Relaxed structures: Pm-3m Ti3AlN(100) on Fm-3m LiF(100)

1 cell of Ti3AlN(100) on 2 of LiF(100), with [001] along [001]; the film is strained by −3.5% and −3.5% in the plane and +3.9% along its normal. The learned potential PET-MAD placed the film on the substrate, for up to three pairs of terminations. DFT then relaxed up to 6 Å on each side of the interface, with the rest of the substrate held and the rest of the film rigid, and the same atoms of each slab alone.

The interface (3 Al, 18 F, 18 Li, 3 N and 9 Ti atoms), relaxed in r2SCAN+rVV10:
51
Lattice="2.8046 2.8046 0 -2.8046 2.8046 0 0 0 43.2" pbc="T T F"
F -1.398 1.402 7.237
F -1.398 4.207 7.237
Li -2.803 2.803 7.319
Li 0.001 2.803 7.319
Li -1.398 1.404 9.253
F -2.802 2.804 9.264
F 0.003 2.804 9.264
Li -1.398 4.209 9.253
Li 0 0 11.252
F -1.402 1.402 11.252
F 1.402 1.402 11.252
Li 0 2.805 11.252
F 0 0 13.236
Li -1.402 1.402 13.236
Li 1.402 1.402 13.236
F 0 2.805 13.236
Li 0 0 15.219
F -1.402 1.402 15.219
F 1.402 1.402 15.219
Li 0 2.805 15.219
F 0 0 17.202
Li -1.402 1.402 17.202
Li 1.402 1.402 17.202
F 0 2.805 17.202
Li -0.001 0 19.184
F -1.402 1.403 19.189
F 1.403 1.403 19.189
Li -0.001 2.805 19.181
F 0.001 0.001 21.187
Li -1.403 1.403 21.181
Li 1.402 1.403 21.181
F 0.001 2.806 21.183
Li 0 0.002 23.233
F -1.401 1.403 23.194
F 1.403 1.403 23.195
Li 0 2.807 23.173
N 0.001 0.001 25.305
Ti -1.401 1.403 25.563
Ti 1.403 1.403 25.562
Al 0.001 2.805 27.549
Ti 0.001 0.001 27.559
N 0.001 0.001 29.69
Ti -1.401 1.403 29.689
Ti -1.401 4.207 29.69
Ti -2.802 2.806 31.83
Al 0.001 2.805 31.799
Ti -1.403 1.405 33.948
Ti 1.399 1.402 33.945
N 2.802 2.803 33.942
Ti 0.001 0.006 36.022
Al 0.002 2.809 36.002

The strained slab of Pm-3m Ti3AlN(100) alone (3 Al, 3 N and 9 Ti atoms), relaxed in r2SCAN+rVV10:
15
Lattice="2.8046 2.8046 0 -2.8046 2.8046 0 0 0 24" pbc="T T F"
N -2.8 2.803 6.611
Ti -1.398 1.401 6.953
Ti -1.398 4.205 6.953
Ti -2.8 2.803 8.913
Al 0.005 2.803 8.905
N -2.8 2.803 11.032
Ti -1.397 1.401 11.058
Ti -1.397 4.205 11.058
Al 0.004 2.803 13.148
Ti -2.798 2.804 13.179
Ti -1.399 1.403 15.297
Ti -1.402 4.205 15.294
N 0.001 5.606 15.291
Ti -2.8 2.809 17.371
Al 0.005 2.807 17.351

The interface (3 Al, 18 F, 18 Li, 3 N and 9 Ti atoms), relaxed in r2SCAN+rVV10:
51
Lattice="2.8046 2.8046 0 -2.8046 2.8046 0 0 0 43.2" pbc="T T F"
F -1.398 1.402 6.952
Li -2.803 2.803 7.034
Li 0.001 2.803 7.034
F -1.398 4.207 6.952
Li -1.398 1.404 8.967
F -2.802 2.804 8.978
F 0.003 2.804 8.978
Li -1.398 4.209 8.967
Li 0 0 10.967
F -1.402 1.402 10.967
F 1.402 1.402 10.967
Li 0 2.805 10.967
F 0 0 12.95
Li -1.402 1.402 12.95
Li 1.402 1.402 12.95
F 0 2.805 12.95
Li 0 0 14.934
F -1.402 1.402 14.934
F 1.402 1.402 14.934
Li 0 2.805 14.934
F 0 0 16.917
Li -1.402 1.402 16.917
Li 1.402 1.402 16.917
F 0 2.805 16.917
F -1.403 1.402 18.904
F 1.402 1.403 18.901
Li -0.001 2.804 18.902
Li 2.804 2.805 18.903
F -0.001 0 20.912
Li 1.4 1.403 20.904
F -0.001 2.805 20.912
Li 1.399 4.207 20.867
F 1.401 1.403 22.763
Li -0.002 2.805 23.008
Li 2.804 2.805 23.007
F 1.402 4.206 23.261
Ti 1.403 4.205 25.553
Al -1.402 4.204 25.684
Ti 0 2.801 27.671
N 1.403 4.203 27.669
Ti 0.001 5.606 27.671
Al -1.401 4.203 29.802
Ti 1.403 4.203 29.792
Ti 0 2.8 31.929
N 1.403 4.202 31.916
Ti 0.001 5.605 31.931
Al -1.398 4.203 34.063
Ti 1.405 4.202 34.057
Ti 0.001 2.8 36.004
Ti 0.003 5.604 36.002
N 1.405 4.201 36.355

The strained slab of Pm-3m Ti3AlN(100) alone (3 Al, 3 N and 9 Ti atoms), relaxed in r2SCAN+rVV10:
15
Lattice="2.8046 2.8046 0 -2.8046 2.8046 0 0 0 24" pbc="T T F"
Al -1.402 4.202 6.616
Ti 1.403 4.203 6.606
Ti 0 2.799 8.677
N 1.403 4.201 8.699
Ti 0.001 5.604 8.678
Al -1.402 4.201 10.812
Ti 1.403 4.202 10.815
Ti 0 2.798 12.947
N 1.403 4.2 12.933
Ti 0.001 5.603 12.949
Al -1.398 4.201 15.081
Ti 1.405 4.201 15.075
Ti 0.001 2.798 17.021
Ti 0.003 5.602 17.02
N 1.405 4.199 17.373
